Relaxed structures from a DFT study of interstitial C near the interface of SiO2 on the polar faces of 4H-SiC

They can include metastable forms and reference structures, such as a clean host or a free molecule. Learned potentials proposed many of the starting structures, and made any amorphous part.

A periodic cell (C92H8O63Si120), relaxed in r2SCAN:
283
Lattice="11.0972 0 0 -0.4268 11.089 0 -0.8096 0.6209 25.9901" pbc="T T T"
C 4.056 4.643 0.485
C 4.923 1.642 0.633
C 3.166 7.632 0.61
C 7.956 1.046 0.716
C 1.879 2.388 0.741
C 0.968 5.308 0.711
C 6.154 6.87 0.683
C 8.273 9.03 0.692
C 2.312 10.566 0.741
C 10.846 0.113 0.753
C 10.008 3.057 0.77
C 7.028 3.896 0.757
C 9.179 6.072 0.797
C 0.179 8.294 0.785
C 5.297 9.823 0.768
Si 3.618 2.906 1.216
Si 2.749 5.86 1.152
Si 6.59 2.181 1.327
Si 5.733 5.137 1.274
Si 7.849 7.325 1.337
Si 4.872 8.092 1.315
Si 1.891 8.824 1.325
Si 7.028 10.327 1.252
Si 4.027 11.049 1.346
Si 1.454 0.667 1.362
Si 0.6 3.585 1.365
Si 8.732 4.323 1.371
Si -0.23 6.591 1.417
Si 9.979 9.503 1.365
Si 9.628 1.369 1.477
C 3.614 2.906 3.144
C 2.746 5.851 3.106
C 1.464 0.675 3.242
C 6.59 2.158 3.215
C 0.614 3.616 3.242
C 8.731 4.364 3.243
C 5.723 5.119 3.175
C 7.871 7.325 3.218
C 4.873 8.079 3.199
C 1.901 8.812 3.213
C 9.996 9.526 3.244
C 7.029 10.318 3.173
C 4.029 11.043 3.224
C 9.597 1.393 3.311
C -0.226 6.579 3.27
Si 6.166 0.436 3.841
Si 3.18 1.186 3.838
Si 5.305 3.395 3.821
Si 2.335 4.134 3.801
Si 7.433 5.601 3.836
Si 4.444 6.348 3.805
Si 1.492 7.079 3.832
Si 6.586 8.578 3.819
Si 3.602 9.314 3.847
Si 0.206 1.902 3.901
Si 8.295 2.64 3.868
Si 10.441 4.851 3.872
Si 9.577 7.81 3.872
Si 0.615 10.033 3.863
Si 8.721 10.757 3.881
C 6.166 0.426 5.734
C 3.18 1.182 5.74
C 8.296 2.641 5.747
C 5.309 3.391 5.721
C 2.337 4.136 5.711
C 7.437 5.604 5.727
C 4.449 6.352 5.71
C 1.488 7.082 5.728
C 6.584 8.574 5.719
C 3.603 9.312 5.742
C 0.197 1.905 5.775
C 10.439 4.858 5.751
C 9.58 7.815 5.755
C 0.617 10.037 5.757
C 8.72 10.762 5.762
Si 5.725 5.121 6.343
Si 7.859 7.336 6.347
Si 1.478 0.677 6.385
Si 9.575 1.404 6.367
Si 6.585 2.149 6.353
Si 3.607 2.906 6.361
Si 0.635 3.637 6.362
Si 8.725 4.37 6.353
Si 2.757 5.854 6.364
Si -0.221 6.587 6.356
Si 4.879 8.076 6.356
Si 1.903 8.805 6.372
Si 10.006 9.539 6.383
Si 7.01 10.286 6.38
Si 4.033 11.035 6.372
C 9.574 1.402 8.239
C 6.585 2.144 8.23
C 0.641 3.638 8.241
C 8.73 4.37 8.229
C 5.723 5.126 8.226
C -0.217 6.593 8.233
C 7.855 7.344 8.222
C 1.475 0.679 8.274
C 3.606 2.905 8.255
C 2.753 5.854 8.264
C 4.88 8.075 8.254
C 1.903 8.805 8.262
C 10.008 9.544 8.267
C 7.009 10.29 8.272
C 4.031 11.035 8.272
Si 10.035 3.117 8.835
Si 6.992 3.875 8.819
Si 9.156 6.127 8.812
Si 7.871 0.931 8.898
Si 4.885 1.683 8.896
Si 1.907 2.411 8.904
Si 4.03 4.624 8.899
Si 1.048 5.355 8.896
Si 6.158 6.844 8.88
Si 3.182 7.576 8.907
Si 0.196 8.311 8.892
Si 8.293 9.056 8.891
Si 5.305 9.793 8.911
Si 2.323 10.527 8.898
Si -0.669 11.276 8.892
C 10.048 3.106 10.696
C 6.988 3.871 10.667
C 9.152 6.137 10.659
C 7.878 0.937 10.805
C 4.891 1.703 10.799
C 1.907 2.415 10.814
C 4.034 4.629 10.808
C 1.043 5.348 10.808
C 6.155 6.846 10.781
C 3.182 7.57 10.818
C 0.196 8.305 10.786
C 8.292 9.055 10.782
C 5.301 9.795 10.828
C 2.323 10.523 10.791
C -0.672 11.282 10.784
Si 8.732 4.371 11.091
Si 1.467 0.677 11.39
Si 9.586 1.436 11.442
Si 6.618 2.188 11.438
Si 0.599 3.625 11.444
Si 5.771 5.104 11.382
Si 2.753 5.846 11.449
Si -0.27 6.569 11.381
Si 7.87 7.316 11.387
Si 1.901 8.794 11.436
Si 10.01 9.55 11.386
Si 7.025 10.299 11.433
Si 4.029 11.071 11.374
Si 3.604 2.92 11.467
Si 4.878 8.062 11.474
C 8.749 4.362 12.814
C 1.473 0.66 13.25
C 4.135 11.284 13.211
C 5.822 5.069 13.269
C -0.324 6.522 13.276
C 7.877 7.289 13.287
C 1.829 8.727 13.329
C 10.02 9.559 13.256
C 7.054 10.291 13.304
C 9.596 1.462 13.424
C 6.687 2.22 13.351
C 3.591 2.946 13.435
C 0.565 3.619 13.401
C 2.761 5.842 13.361
C 4.896 7.989 13.423
Si 10.191 4.795 13.844
Si 7.641 5.45 13.796
Si 9.575 7.819 13.838
Si 3.134 1.205 13.898
Si 8.371 2.904 13.866
Si 4.543 6.227 13.942
Si 1.348 6.998 13.912
Si 0.613 10.025 13.89
Si 8.742 10.785 13.913
Si 6.24 0.464 13.979
Si 0.23 1.867 13.993
Si 5.385 3.39 13.954
Si 2.242 4.18 14.035
Si 6.633 8.563 13.982
C 4.375 10.277 14.182
Si 3.399 8.825 14.3
C 8.729 4.418 15.143
H 1.183 6.976 15.365
O 3.004 0.968 15.53
O 9.534 7.954 15.471
O 0.688 10.19 15.534
O 8.75 10.535 15.55
O 6.186 0.796 15.574
O 5.525 3.59 15.589
O 4.716 6.078 15.583
O 6.987 8.591 15.611
O 0.48 1.644 15.654
O 1.995 4.406 15.662
O 3.06 8.44 15.818
Si 8.496 9.028 16.125
Si 1.579 0.516 16.207
H 8.712 4.454 16.229
Si 5.146 4.832 16.546
H 10.429 1.787 17.114
Si 6.21 0.816 17.163
Si 2.346 4.92 17.164
O 3.856 4.41 17.435
O 2.308 6.515 17.398
Si 2.93 8 17.36
O 7.454 1.791 17.464
O 6.228 5.229 17.676
O 8.791 8.991 17.689
O 5.93 10.38 17.748
O 4.87 1.511 17.779
O 1.322 11.438 17.803
O 4.432 8.095 17.933
O 10.057 1.551 17.974
O 1.946 8.954 18.213
O 1.427 4.258 18.313
Si 8.659 2.174 18.449
O 8.771 3.801 18.543
Si 5.541 9.053 18.612
O 8.98 6.525 18.744
Si 8.401 8.034 18.928
O 6.785 8.078 18.951
Si 1.475 10.302 18.982
Si 4.566 2.202 19.217
Si 5.878 5.034 19.287
O 2.99 2.485 19.44
O 5.452 3.497 19.52
Si 8.728 5.106 19.506
Si 1.835 3.562 19.728
H 4.844 5.955 19.749
O 0.046 10.144 19.705
O 8.235 1.47 19.84
O 4.944 9.552 20.015
O 7.242 5.244 20.137
O 2.559 10.628 20.163
O 5.046 1.123 20.311
O 0.488 2.893 20.33
O 9.008 8.69 20.265
O 9.827 4.881 20.666
Si 4.103 10.738 20.689
O 2.369 4.631 20.859
Si 10.074 9.754 20.852
Si 8.668 1.198 21.359
Si -0.545 3.611 21.371
O 9.268 11.034 21.424
O 1.047 6.713 21.739
O 9.453 2.54 21.832
O -0.238 9.032 22.069
O 7.329 0.939 22.244
Si 1.637 5.262 22.17
O 4.516 10.643 22.253
O 0.395 4.253 22.549
Si 0.19 7.646 22.748
Si 5.606 11.518 23.091
O 9.959 6.806 23.189
O 2.546 5.536 23.48
O 5.198 1.569 23.837
O 1.139 7.924 24.036
O 8.829 4.469 24.089
O 4.095 3.707 24.206
O 9.778 2.041 24.328
O 5.085 5.995 24.297
O 3.933 8.185 24.254
O 6.676 8.254 24.262
O 2.386 10.124 24.32
O 8.7 10.384 24.325
O 6.149 10.659 24.333
O -0.007 11.229 24.321
O 2.601 1.595 24.355
Si 9.588 5.886 24.459
Si 3.679 5.188 24.589
Si 4.054 2.215 24.744
Si 5.321 7.52 24.805
Si 2.44 8.568 24.752
Si 7.314 9.673 24.833
Si 1.492 11.323 24.89
Si 9.631 11.627 24.882
Si 8.796 3.131 25.035
O 7.442 2.149 25.307
O -0.094 5.674 25.27
O 8.547 6.776 25.339
H 0.987 3.02 25.636
H 6.251 4.505 25.653
H -0.652 8.87 25.68
H 4.452 10.454 25.666

A periodic cell (C92H8O63Si120), relaxed in r2SCAN:
283
Lattice="11.0972 0 0 -0.4268 11.089 0 -0.8096 0.6209 25.9901" pbc="T T T"
C 4.074 4.666 0.494
C 4.945 1.666 0.646
C 3.186 7.657 0.618
C 7.976 1.071 0.73
C 0.987 5.332 0.721
C 6.174 6.894 0.69
C 8.294 9.056 0.699
C 10.866 0.142 0.759
C 1.9 2.414 0.754
C 10.028 3.083 0.78
C 7.049 3.921 0.767
C 9.2 6.099 0.808
C 0.2 8.321 0.795
C 5.318 9.848 0.78
C 2.333 10.592 0.752
Si 3.64 2.931 1.229
Si 2.769 5.885 1.162
Si 6.612 2.207 1.34
Si 5.753 5.161 1.282
Si 7.87 7.351 1.346
Si 4.893 8.117 1.325
Si 1.913 8.851 1.336
Si 7.05 10.352 1.264
Si 1.475 0.693 1.374
Si 0.621 3.611 1.377
Si 8.754 4.35 1.382
Si -0.208 6.617 1.428
Si 10.001 9.53 1.373
Si 4.048 11.074 1.358
Si 9.649 1.396 1.489
C 2.77 5.879 3.117
C 6.615 2.186 3.227
C 3.639 2.934 3.157
C 5.748 5.146 3.185
C 7.895 7.353 3.228
C 4.898 8.106 3.21
C 1.925 8.84 3.225
C 7.055 10.345 3.185
C 4.054 11.07 3.237
C 1.489 0.703 3.254
C 9.623 1.422 3.324
C 0.638 3.643 3.255
C 8.756 4.392 3.255
C -0.201 6.607 3.282
C 10.021 9.555 3.254
Si 5.33 3.423 3.833
Si 2.36 4.163 3.813
Si 7.458 5.629 3.848
Si 4.468 6.375 3.816
Si 1.518 7.108 3.846
Si 6.612 8.605 3.83
Si 6.192 0.463 3.853
Si 3.205 1.214 3.851
Si 0.232 1.93 3.915
Si 8.321 2.668 3.881
Si 10.466 4.88 3.885
Si 9.602 7.838 3.884
Si 3.627 9.341 3.86
Si 0.64 10.061 3.876
Si 8.748 10.785 3.892
C 6.195 0.455 5.747
C 5.338 3.421 5.734
C 2.365 4.167 5.725
C 7.466 5.634 5.74
C 4.476 6.38 5.721
C 1.517 7.113 5.744
C 6.613 8.602 5.731
C 3.209 1.212 5.754
C 0.227 1.935 5.79
C 8.326 2.671 5.76
C 10.468 4.889 5.765
C 9.608 7.845 5.768
C 3.632 9.341 5.756
C 0.647 10.067 5.772
C 8.75 10.792 5.774
Si 1.508 0.707 6.403
Si 9.605 1.433 6.382
Si 6.615 2.179 6.363
Si 3.635 2.937 6.374
Si 0.664 3.668 6.378
Si 8.754 4.401 6.367
Si 5.753 5.151 6.357
Si 2.786 5.884 6.379
Si -0.191 6.618 6.371
Si 7.888 7.365 6.362
Si 4.908 8.103 6.366
Si 1.933 8.837 6.39
Si 10.037 9.569 6.398
Si 7.041 10.315 6.39
Si 4.062 11.065 6.386
C 6.619 2.176 8.24
C 8.762 4.402 8.244
C 5.753 5.157 8.242
C -0.184 6.627 8.25
C 7.888 7.375 8.24
C 1.509 0.712 8.295
C 9.607 1.432 8.255
C 3.636 2.938 8.267
C 0.672 3.67 8.257
C 2.785 5.887 8.28
C 4.912 8.102 8.263
C 1.937 8.841 8.284
C 10.042 9.576 8.284
C 7.045 10.319 8.282
C 4.066 11.066 8.286
Si 7.024 3.906 8.83
Si 9.19 6.159 8.828
Si -0.208 0.219 8.913
Si 7.902 0.959 8.907
Si 4.918 1.719 8.903
Si 1.941 2.446 8.926
Si 10.067 3.148 8.85
Si 4.06 4.655 8.919
Si 1.079 5.388 8.914
Si 6.19 6.875 8.896
Si 3.216 7.609 8.924
Si 0.23 8.346 8.912
Si 8.33 9.088 8.908
Si 5.342 9.818 8.914
Si 2.361 10.565 8.923
C 10.077 3.136 10.712
C 7.021 3.904 10.681
C 9.191 6.167 10.676
C 7.905 0.961 10.819
C 4.926 1.746 10.8
C 1.94 2.457 10.832
C 4.063 4.661 10.827
C 1.075 5.384 10.825
C 6.19 6.878 10.801
C 3.22 7.607 10.837
C 0.234 8.344 10.808
C 8.335 9.087 10.806
C 5.343 9.815 10.82
C 2.369 10.572 10.826
C -0.634 11.317 10.804
Si 8.765 4.403 11.104
Si 1.504 0.731 11.429
Si 6.643 2.219 11.427
Si 5.798 5.134 11.398
Si -0.231 6.606 11.401
Si 7.91 7.343 11.399
Si 10.055 9.59 11.419
Si 7.053 10.314 11.438
Si 4.091 11.111 11.37
Si 9.613 1.464 11.453
Si 3.63 2.954 11.514
Si 0.628 3.66 11.465
Si 2.784 5.883 11.469
Si 4.915 8.099 11.495
Si 1.942 8.836 11.455
C 8.766 4.386 12.828
C 4.131 11.378 13.187
C 1.478 0.741 13.275
C 5.852 5.091 13.283
C -0.283 6.564 13.3
C 7.927 7.31 13.297
C 1.886 8.784 13.343
C 10.068 9.603 13.296
C 7.054 10.294 13.334
C 9.589 1.485 13.43
C 6.67 2.239 13.366
C 0.575 3.661 13.419
C 2.785 5.894 13.377
C 3.585 3.021 13.475
C 4.947 8.015 13.464
Si 7.663 5.474 13.812
Si 6.28 0.509 13.918
Si 8.389 2.929 13.881
Si 10.215 4.827 13.862
Si 1.399 7.054 13.935
Si 9.622 7.86 13.862
Si 0.688 10.111 13.932
Si 8.767 10.803 13.948
Si 3.139 1.248 14.021
Si 0.216 1.911 14.011
Si 5.361 3.431 13.97
Si 4.576 6.252 13.952
Si 6.682 8.543 13.991
Si 2.255 4.232 14.056
C 3.469 10.612 14.157
Si 3.513 8.86 14.319
C 8.744 4.442 15.157
H 1.228 7.066 15.387
O 6.02 0.418 15.529
O 9.566 7.976 15.496
O 5.557 3.584 15.608
O 4.744 6.076 15.589
O 7.008 8.578 15.622
O 0.783 10.304 15.572
O 8.746 10.54 15.584
O 2.841 1.438 15.666
O 0.318 1.663 15.68
O 1.962 4.478 15.672
O 3.218 8.425 15.835
H 8.723 4.473 16.243
Si 8.507 9.027 16.153
Si 1.536 0.669 16.264
Si 5.156 4.834 16.556
Si 6.171 0.662 17.119
H 10.34 1.679 17.081
Si 2.343 4.943 17.176
O 7.433 1.647 17.319
O 3.854 4.425 17.429
O 2.287 6.539 17.412
Si 2.961 8.002 17.367
O 4.862 1.403 17.737
O 6.228 5.248 17.687
O 8.763 8.957 17.722
O 5.924 10.278 17.799
O 1.271 11.508 17.855
O 9.997 1.491 17.969
O 4.435 8.005 18.02
O 1.989 9.018 18.158
O 1.444 4.26 18.33
Si 8.573 2.094 18.379
O 8.665 3.725 18.464
O 8.958 6.444 18.684
Si 5.538 8.969 18.691
Si 8.407 7.954 18.938
O 6.793 8.014 19.034
Si 1.47 10.322 18.971
Si 4.595 2.135 19.166
Si 5.892 4.973 19.288
O 3.041 2.482 19.416
O 5.53 3.406 19.416
Si 8.712 5.021 19.444
Si 1.873 3.537 19.724
O 0.046 10.092 19.685
O 8.135 1.431 19.789
H 4.832 5.831 19.806
O 7.256 5.182 20.139
O 4.926 9.492 20.078
O 2.548 10.624 20.17
O 5.068 1.069 20.273
O 0.548 2.822 20.323
O 9.074 8.556 20.27
O 9.852 4.78 20.558
Si 4.09 10.711 20.702
Si 10.077 9.695 20.829
O 2.383 4.603 20.87
Si 8.631 1.148 21.294
Si -0.525 3.54 21.32
O 9.201 10.958 21.334
O 1.054 6.695 21.743
O 9.469 2.461 21.763
O -0.219 9.037 22.075
O 7.316 0.92 22.222
Si 1.628 5.233 22.169
O 4.486 10.662 22.272
O 0.372 4.225 22.51
Si 0.213 7.647 22.75
Si 5.602 11.521 23.092
O 9.979 6.814 23.195
O 2.528 5.499 23.492
O 5.218 1.583 23.847
O 1.171 7.929 24.032
O 8.837 4.493 24.099
O 4.141 3.729 24.226
O 9.791 2.071 24.325
O 5.079 6.026 24.295
O 3.954 8.224 24.263
O 6.697 8.271 24.272
O 2.39 10.147 24.328
O 8.713 10.416 24.329
O 6.158 10.669 24.333
O 0.008 11.265 24.329
O 2.623 1.623 24.368
Si 9.604 5.905 24.469
Si 3.685 5.202 24.594
Si 4.08 2.236 24.757
Si 5.335 7.545 24.811
Si 2.456 8.593 24.758
Si 7.331 9.695 24.838
Si 1.507 11.352 24.9
Si 9.645 11.66 24.887
Si 8.812 3.155 25.044
O 7.463 2.169 25.32
O -0.078 5.692 25.281
O 8.57 6.802 25.35
H 1.009 3.046 25.649
H 6.271 4.529 25.663
H -0.629 8.896 25.69
H 4.473 10.48 25.678

A periodic cell (C92H8O63Si120), relaxed in r2SCAN:
283
Lattice="11.0972 0 0 -0.4268 11.089 0 -0.8096 0.6209 25.9901" pbc="T T T"
C 4.068 4.65 0.491
C 4.938 1.651 0.642
C 3.18 7.641 0.616
C 7.97 1.054 0.727
C 0.981 5.315 0.718
C 6.167 6.878 0.686
C 8.286 9.04 0.691
C 2.326 10.576 0.748
C 10.859 0.127 0.753
C 1.895 2.398 0.75
C 10.022 3.067 0.775
C 7.044 3.905 0.763
C 9.194 6.082 0.807
C 0.194 8.304 0.791
C 5.311 9.832 0.775
Si 3.634 2.915 1.226
Si 2.763 5.869 1.158
Si 6.606 2.191 1.335
Si 5.748 5.145 1.278
Si 7.864 7.335 1.341
Si 4.887 8.101 1.321
Si 1.906 8.834 1.332
Si 7.043 10.336 1.26
Si 1.469 0.677 1.369
Si 0.615 3.594 1.374
Si 8.748 4.333 1.381
Si -0.214 6.601 1.425
Si 9.994 9.514 1.366
Si 4.042 11.059 1.353
Si 9.643 1.38 1.485
C 2.764 5.863 3.114
C 1.483 0.688 3.25
C 6.61 2.171 3.223
C 3.633 2.919 3.153
C 5.743 5.13 3.181
C 7.891 7.337 3.223
C 4.893 8.09 3.205
C 1.92 8.824 3.221
C 10.017 9.539 3.248
C 7.05 10.33 3.18
C 4.049 11.055 3.232
C 9.618 1.407 3.319
C 0.633 3.628 3.253
C 8.751 4.376 3.253
C -0.205 6.591 3.279
Si 6.187 0.449 3.848
Si 3.2 1.199 3.847
Si 5.325 3.407 3.83
Si 2.355 4.148 3.811
Si 7.453 5.614 3.844
Si 4.464 6.359 3.811
Si 1.513 7.093 3.843
Si 6.608 8.589 3.824
Si 0.227 1.915 3.911
Si 8.316 2.652 3.879
Si 10.461 4.864 3.883
Si 9.598 7.824 3.88
Si 3.623 9.326 3.854
Si 0.636 10.046 3.871
Si 8.745 10.77 3.886
C 6.192 0.44 5.741
C 5.332 3.405 5.731
C 2.361 4.153 5.724
C 7.461 5.619 5.737
C 4.472 6.363 5.715
C 1.514 7.099 5.742
C 6.611 8.587 5.723
C 3.629 9.326 5.75
C 3.204 1.198 5.75
C 0.223 1.921 5.787
C 8.321 2.655 5.759
C 10.464 4.875 5.763
C 9.605 7.831 5.764
C 0.645 10.054 5.768
C 8.75 10.779 5.765
Si 1.504 0.694 6.399
Si 9.603 1.419 6.379
Si 6.609 2.163 6.361
Si 3.63 2.921 6.373
Si 0.661 3.654 6.376
Si 8.749 4.386 6.365
Si 5.749 5.135 6.354
Si 2.783 5.87 6.378
Si -0.195 6.604 6.368
Si 7.885 7.351 6.357
Si 4.905 8.085 6.357
Si 1.931 8.824 6.387
Si 10.035 9.557 6.394
Si 7.043 10.3 6.376
Si 4.059 11.05 6.379
C 6.611 2.16 8.24
C 8.755 4.388 8.242
C 5.749 5.14 8.239
C -0.187 6.613 8.246
C 7.886 7.36 8.234
C 4.911 8.083 8.248
C 1.507 0.702 8.292
C 9.606 1.419 8.255
C 3.631 2.922 8.27
C 0.668 3.658 8.258
C 2.783 5.874 8.281
C 1.935 8.83 8.282
C 10.043 9.566 8.28
C 7.053 10.305 8.26
C 4.065 11.049 8.278
Si 10.062 3.137 8.847
Si 7.017 3.89 8.83
Si 9.188 6.145 8.826
Si 7.898 0.944 8.896
Si 4.909 1.698 8.907
Si 1.934 2.433 8.926
Si 4.056 4.64 8.92
Si 1.076 5.378 8.913
Si 6.188 6.859 8.892
Si 3.217 7.6 8.922
Si 0.227 8.333 8.907
Si 8.332 9.073 8.897
Si 5.354 9.797 8.882
Si 2.358 10.557 8.919
Si -0.632 11.296 8.916
C 10.069 3.127 10.709
C 7.01 3.885 10.682
C 9.189 6.153 10.675
C 7.898 0.949 10.805
C 4.907 1.71 10.818
C 1.93 2.449 10.84
C 4.058 4.642 10.833
C 1.072 5.376 10.826
C 6.189 6.859 10.795
C 3.222 7.607 10.834
C 0.23 8.333 10.799
C 8.344 9.071 10.796
C 5.377 9.788 10.759
C 2.367 10.571 10.823
C -0.627 11.311 10.818
Si 8.754 4.391 11.102
Si 4.12 11.03 11.35
Si 9.6 1.454 11.439
Si 6.626 2.199 11.423
Si 5.792 5.123 11.401
Si -0.233 6.599 11.405
Si 7.908 7.329 11.393
Si 1.933 8.839 11.448
Si 10.057 9.577 11.416
Si 7.062 10.296 11.412
Si 1.515 0.729 11.454
Si 3.62 2.93 11.506
Si 0.617 3.655 11.463
Si 2.784 5.883 11.464
Si 4.926 8.097 11.496
C 8.749 4.376 12.827
C 4.293 10.764 13.13
C 1.464 0.762 13.335
C 5.834 5.091 13.287
C -0.273 6.567 13.309
C 7.927 7.298 13.293
C 1.878 8.827 13.316
C 10.064 9.599 13.296
C 7.075 10.275 13.309
C 9.55 1.477 13.399
C 6.627 2.208 13.367
C 0.554 3.657 13.426
C 2.784 5.907 13.367
C 3.585 3.011 13.486
C 4.943 8.028 13.455
Si 7.647 5.469 13.808
Si 6.284 0.452 13.903
Si 8.357 2.919 13.873
Si 10.198 4.833 13.862
Si 1.425 7.112 13.923
Si 9.619 7.851 13.865
Si 0.668 10.106 13.947
Si 8.762 10.793 13.937
Si 0.137 1.917 14.016
Si 5.363 3.436 13.981
Si 2.224 4.275 14.05
Si 4.565 6.296 13.956
Si 6.671 8.526 13.974
Si 3.542 9.172 14.13
C 3.45 11.024 14.198
Si 2.959 1.467 14.281
C 8.724 4.432 15.155
H 1.253 7.144 15.372
O 6.022 0.43 15.518
O 9.556 7.977 15.499
O 5.528 3.599 15.618
O 4.742 6.11 15.587
O 6.996 8.576 15.609
O 0.75 10.329 15.591
O 8.73 10.536 15.575
O 0.109 1.623 15.679
O 1.935 4.53 15.659
O 3.302 8.624 15.689
O 2.573 1.617 15.861
H 8.702 4.463 16.241
Si 8.488 9.022 16.151
Si 1.322 0.687 16.351
Si 5.143 4.87 16.552
H 10.178 1.664 17.046
Si 6.151 0.692 17.109
Si 2.339 5.057 17.142
Si 3.012 8.133 17.195
O 7.371 1.724 17.322
O 2.331 6.662 17.269
O 3.828 4.486 17.413
O 4.811 1.397 17.708
O 6.217 5.269 17.686
O 8.74 8.956 17.723
O 5.967 10.331 17.803
O 4.462 8.074 17.901
O 1.079 11.516 17.926
O 9.916 1.497 17.966
O 2.045 9.112 18.06
O 1.434 4.429 18.326
Si 8.51 2.123 18.401
O 8.636 3.747 18.504
O 8.91 6.455 18.698
Si 5.524 9.011 18.652
Si 8.364 7.966 18.945
O 6.754 8.041 19.037
Si 1.426 10.298 18.969
Si 4.531 2.158 19.124
O 2.975 2.533 19.326
Si 5.846 4.989 19.277
O 5.48 3.419 19.378
Si 8.66 5.045 19.477
Si 1.843 3.617 19.678
O 0.028 9.95 19.683
O 8.076 1.442 19.801
H 4.779 5.848 19.78
O 4.856 9.524 20.018
O 0.502 2.909 20.248
O 7.194 5.197 20.154
O 2.482 10.634 20.178
O 4.976 1.107 20.258
O 9.005 8.549 20.298
O 9.785 4.821 20.609
Si 4.036 10.732 20.68
Si 10.043 9.661 20.839
O 2.385 4.616 20.868
Si 8.62 1.148 21.287
Si -0.55 3.568 21.305
O 9.204 10.966 21.301
O 9.471 2.457 21.742
O 1.042 6.697 21.746
O -0.269 9.024 22.105
O 7.314 0.911 22.226
Si 1.622 5.235 22.166
O 4.475 10.666 22.24
O 0.369 4.22 22.497
Si 0.193 7.635 22.76
Si 5.589 11.508 23.079
O 9.967 6.79 23.197
O 2.519 5.494 23.492
O 5.21 1.566 23.846
O 1.156 7.918 24.038
O 8.827 4.471 24.094
O 4.124 3.713 24.218
O 9.783 2.054 24.315
O 5.073 6.007 24.293
O 3.945 8.204 24.258
O 6.692 8.25 24.268
O 2.385 10.131 24.323
O 8.7 10.404 24.321
O 6.139 10.641 24.314
O 0 11.245 24.325
O 2.614 1.605 24.364
Si 9.594 5.881 24.47
Si 3.676 5.187 24.591
Si 4.07 2.22 24.752
Si 5.328 7.527 24.807
Si 2.449 8.576 24.756
Si 7.319 9.68 24.829
Si 1.5 11.334 24.896
Si 9.636 11.643 24.88
Si 8.805 3.135 25.04
O 7.457 2.148 25.317
O -0.086 5.672 25.279
O 8.56 6.779 25.349
H 1.003 3.032 25.645
H 6.267 4.514 25.659
H -0.634 8.878 25.685
H 4.468 10.465 25.673
